Relaxed surfaces of Ba3Sc2O5Cu2Te2 (I4/mmm)

Miller indices refer to the conventional cell with roughly a = 4.2 Å, c = 30.0 Å. A slab's termination, or an adsorbate's site, needn't be the most stable one. Unless it was free, the lattice is the bulk crystal's, which may come from another functional.

A (001) slab (6 Ba, 4 Cu, 10 O, 4 Sc and 4 Te atoms), relaxed in r2SCAN with the first 12 atoms held:
28
Lattice="5.9909 0 0 0 5.9909 0 0 0 30.3458" pbc="T T F"
Ba 0 0 12.841
Ba 2.995 2.995 12.841
O 1.498 1.498 14.528
O 4.493 1.498 14.528
O 1.498 4.493 14.528
O 4.493 4.493 14.528
Sc 2.995 0 14.781
Sc 0 2.995 14.781
Ba 0 0 16.746
O 2.995 0 16.746
O 0 2.995 16.746
Ba 2.995 2.995 16.746
Te 0 0 7.672
Cu 1.226 1.226 9.576
Cu 4.765 1.226 9.576
Cu 1.226 4.765 9.576
Cu 4.765 4.765 9.576
Te 2.995 0 11.007
Te 0 2.995 11.007
Sc 2.995 0 18.662
Sc 0 2.995 18.785
O 1.518 1.478 18.977
O 4.473 1.478 18.977
O 1.518 4.513 18.977
O 4.473 4.513 18.977
Ba 0 0 20.653
Ba 2.995 2.995 20.653
Te 0 2.995 22.228

A (001) slab (6 Ba, 4 Cu, 10 O, 4 Sc and 4 Te atoms), relaxed in r2SCAN:
28
Lattice="5.9909 0 0 0 5.9909 0 0 0 30.3458" pbc="T T F"
Cu 1.498 1.498 8.636
Cu 1.498 4.493 8.636
Te 3.306 0 9.15
Te 5.68 2.995 9.15
Ba 0.032 0 11.272
Ba 2.963 2.995 11.272
O 4.493 1.498 12.948
O 4.493 4.493 12.948
O 1.498 1.498 12.959
O 1.498 4.493 12.959
Sc 3.009 0 13.209
Sc 5.977 2.995 13.209
Ba 0.013 0 15.173
O 3.005 0 15.173
Ba 2.982 2.995 15.173
O 5.981 2.995 15.173
Sc 3.009 0 17.137
Sc 5.977 2.995 17.137
O 1.498 1.498 17.386
O 4.493 1.498 17.398
O 1.498 4.493 17.386
O 4.493 4.493 17.398
Ba 0.032 0 19.074
Ba 2.963 2.995 19.074
Te 3.306 0 21.196
Te 5.68 2.995 21.196
Cu 1.498 1.498 21.709
Cu 1.498 4.493 21.709

A (001) slab (3 Ba, 2 Cu, 5 O, 2 Sc and 2 Te atoms), relaxed in r2SCAN with the first 6 atoms held:
14
Lattice="4.2362 0 0 0 4.2362 0 0 0 28.55" pbc="T T F"
Ba 0 0 12.841
O 2.118 0 14.528
O 0 2.118 14.528
Sc 2.118 2.118 14.781
Ba 0 0 16.746
O 2.118 2.118 16.746
Te 0 0 7.918
Cu 2.118 0 9.428
Cu 0 2.118 9.428
Te 2.118 2.118 11.075
Sc 2.118 2.118 18.716
O 2.118 0 19.021
O 0 2.118 19.021
Ba 0 0 20.654

A (105) slab (18 Ba, 12 Cu, 30 O, 12 Sc and 12 Te atoms), relaxed in r2SCAN with the first 30 atoms held:
84
Lattice="8.4724 0 0 -2.1181 17.9928 0 0 0 26.074" pbc="T T F"
Ba 0 9.266 11.325
Ba 4.236 9.266 11.325
O 0 6.226 11.732
O 4.236 6.226 11.732
Sc 2.118 6.431 11.881
Sc 6.354 6.431 11.881
Cu 2.118 17.639 12.181
Cu 6.354 17.639 12.181
Ba 0 3.616 12.451
Ba 4.236 3.616 12.451
O 2.118 11.058 12.63
O 6.354 11.058 12.63
O 2.118 8.019 13.037
O 6.354 8.019 13.037
Te 2.118 15.121 12.967
Te 6.354 15.121 12.967
Te 2.118 0.918 13.107
Te 6.354 0.918 13.107
O 2.118 4.98 13.444
O 6.354 4.98 13.444
Ba 0 12.422 13.623
Ba 4.236 12.422 13.623
Cu 0 16.392 13.893
Cu 4.236 16.392 13.893
Sc 2.118 9.607 14.193
Sc 6.354 9.607 14.193
O 0 9.812 14.342
O 4.236 9.812 14.342
Ba 0 6.772 14.749
Ba 4.236 6.772 14.749
O 4.236 8.524 8.225
O 0 8.641 8.154
Ba 0 12.028 8.352
Sc 2.145 8.818 8.579
Sc 6.327 8.818 8.579
Ba 4.235 6.028 9.035
Ba 0.001 6.066 9.027
O 1.887 13.447 9.344
O 6.585 13.447 9.344
Te 2.138 17.606 9.4
Te 6.333 17.597 9.391
Cu -0.009 2.085 9.451
Cu 4.246 2.097 9.451
Te 2.112 3.487 9.485
Te 6.361 3.504 9.48
O 2.046 10.355 9.674
O 6.427 10.355 9.673
Ba 4.236 14.699 9.754
O 2.108 7.407 9.959
O 6.365 7.408 9.958
Ba 0 15.092 10.275
Cu 6.357 0.702 10.508
Cu 2.114 0.759 10.468
Sc 2.163 12.074 10.77
Sc 6.309 12.073 10.77
O 0 12.068 10.951
O 4.236 12.3 10.976
O 0 3.739 15.098
O 4.236 3.97 15.123
Sc 2.073 3.965 15.304
Sc 6.4 3.965 15.304
Cu 2.122 15.279 15.606
Cu 6.351 15.336 15.566
Ba 4.236 0.946 15.799
O 2.128 8.631 16.115
O 6.344 8.63 16.115
Ba 0 1.34 16.32
O 2.19 5.683 16.4
O 6.282 5.683 16.401
Te 6.348 12.534 16.594
Te 2.124 12.551 16.589
Cu -0.009 13.941 16.623
Cu 4.246 13.953 16.623
O 2.349 2.592 16.73
O 6.123 2.592 16.73
Te -0.02 16.425 16.674
Te 4.257 16.434 16.683
Ba 0.001 10.011 17.039
Ba 4.235 9.973 17.047
Sc 2.091 7.22 17.495
Sc 6.381 7.221 17.495
Ba 4.236 4.01 17.722
O 0 7.515 17.849
O 4.236 7.398 17.92

A (103) slab (9 Ba, 6 Cu, 15 O, 6 Sc and 6 Te atoms), relaxed in r2SCAN with the first 19 atoms held:
42
Lattice="4.2362 0 0 -2.1181 15.8732 0 0 0 27.9556" pbc="T T F"
Ba 0 8.056 11.782
Sc 2.118 14.282 12.19
O 0 14.514 12.292
Cu 0 4.121 12.374
O 2.118 9.602 12.457
Te 2.118 5.562 13.004
Ba 0 11.634 13.345
Te 0 1.832 13.686
O 2.118 13.666 14.233
Cu 2.118 3.273 14.315
O 0 8.754 14.398
Sc 2.118 8.986 14.5
Ba 0 15.211 14.908
O 2.118 10.786 15.286
Ba 0 6.36 15.664
Sc 2.118 12.586 16.072
O 0 12.818 16.174
Cu 0 2.425 16.256
O 2.118 7.906 16.339
Ba 0 10.061 7.952
O 2.118 11.351 8.654
Te 2.118 7.47 8.881
Cu 0 6.037 9.148
Te 0 3.585 9.674
Ba 0 13.356 9.77
Cu 2.118 4.986 10.407
O 2.118 15.178 10.367
O 0 10.494 10.493
Sc 2.118 10.658 10.624
Ba 2.118 1.074 10.9
O 2.118 12.441 11.468
Te 2.118 3.926 16.983
Ba 0 9.847 17.201
Cu 2.118 1.489 17.518
Te 0 0.11 17.767
O 0 7.183 18.188
Sc 2.118 7.367 18.243
O 2.118 12.091 18.165
Ba 0 13.53 18.781
O 2.118 9.234 18.876
Sc 2.118 10.909 19.763
O 0 11.279 20.057

A (101) slab (18 Ba, 12 Cu, 30 O, 12 Sc and 12 Te atoms), relaxed in r2SCAN with the first 30 atoms held:
84
Lattice="8.4724 0 0 -2.1181 14.6992 0 0 0 28.376" pbc="T T F"
Ba 0 13.784 12.092
Ba 4.236 13.784 12.092
O 0 1.279 12.412
O 4.236 1.279 12.412
Ba 2.118 2.948 12.655
Ba 6.354 2.948 12.655
Cu 0 6.281 13.14
Cu 4.236 6.281 13.14
Te 2.118 7.838 13.367
Te 6.354 7.838 13.367
O 0 11.284 13.868
O 4.236 11.284 13.868
Sc 2.118 11.534 13.905
Sc 6.354 11.534 13.905
O 2.118 13.478 14.188
O 6.354 13.478 14.188
Sc 0 0.723 14.471
Sc 4.236 0.723 14.471
O 2.118 0.974 14.508
O 6.354 0.974 14.508
Te 0 4.42 15.009
Te 4.236 4.42 15.009
Cu 2.118 5.976 15.236
Cu 6.354 5.976 15.236
Ba 0 9.31 15.721
Ba 4.236 9.31 15.721
O 2.118 10.979 15.964
O 6.354 10.979 15.964
Ba 0 13.173 16.284
Ba 4.236 13.173 16.284
Ba 6.355 3.07 8.276
Ba -0.001 14.476 8.34
O 0.162 1.936 8.382
O 4.074 1.938 8.382
Ba 2.118 3.507 8.504
Te 2.121 8.629 8.874
Te 6.352 8.664 8.887
Cu 0 7.332 9.455
Cu 4.237 7.327 9.457
O 0.003 12.038 9.567
O 4.236 11.919 9.85
Sc 2.165 12.046 9.888
Sc 6.306 12.041 9.888
O -2.015 14.007 10.064
O 2.017 14.01 10.065
Sc -0.041 1.274 10.301
Sc 4.277 1.276 10.301
O 2.118 1.526 10.385
O 6.355 1.652 10.352
Te -0.044 5.08 10.698
Te 4.281 5.077 10.698
Cu 2.118 6.768 10.848
Cu 6.355 6.85 10.859
Ba 4.234 9.834 11.501
Ba 0.002 9.864 11.466
O 2.08 11.559 11.79
O 6.393 11.558 11.791
O -0.039 0.7 16.585
O 4.275 0.699 16.586
Ba 2.12 2.423 16.875
Ba 6.352 2.394 16.91
Cu -0.001 5.407 17.517
Cu 4.237 5.49 17.528
Te 2.073 7.181 17.678
Te 6.399 7.177 17.678
O 0 10.606 18.024
O 4.236 10.732 17.991
Sc 2.077 10.981 18.075
Sc 6.395 10.984 18.075
O 2.219 12.947 18.311
O 6.251 12.949 18.312
Sc 0.048 0.217 18.488
Sc 4.189 0.211 18.488
O 2.119 0.338 18.526
O 6.352 0.22 18.809
Cu 2.117 4.931 18.919
Cu 6.355 4.926 18.921
Te 0.002 3.593 19.489
Te 4.233 3.628 19.502
Ba 4.236 8.751 19.872
O 2.28 10.32 19.994
O 6.192 10.321 19.994
Ba 4.237 12.481 20.036
Ba 0 9.188 20.1
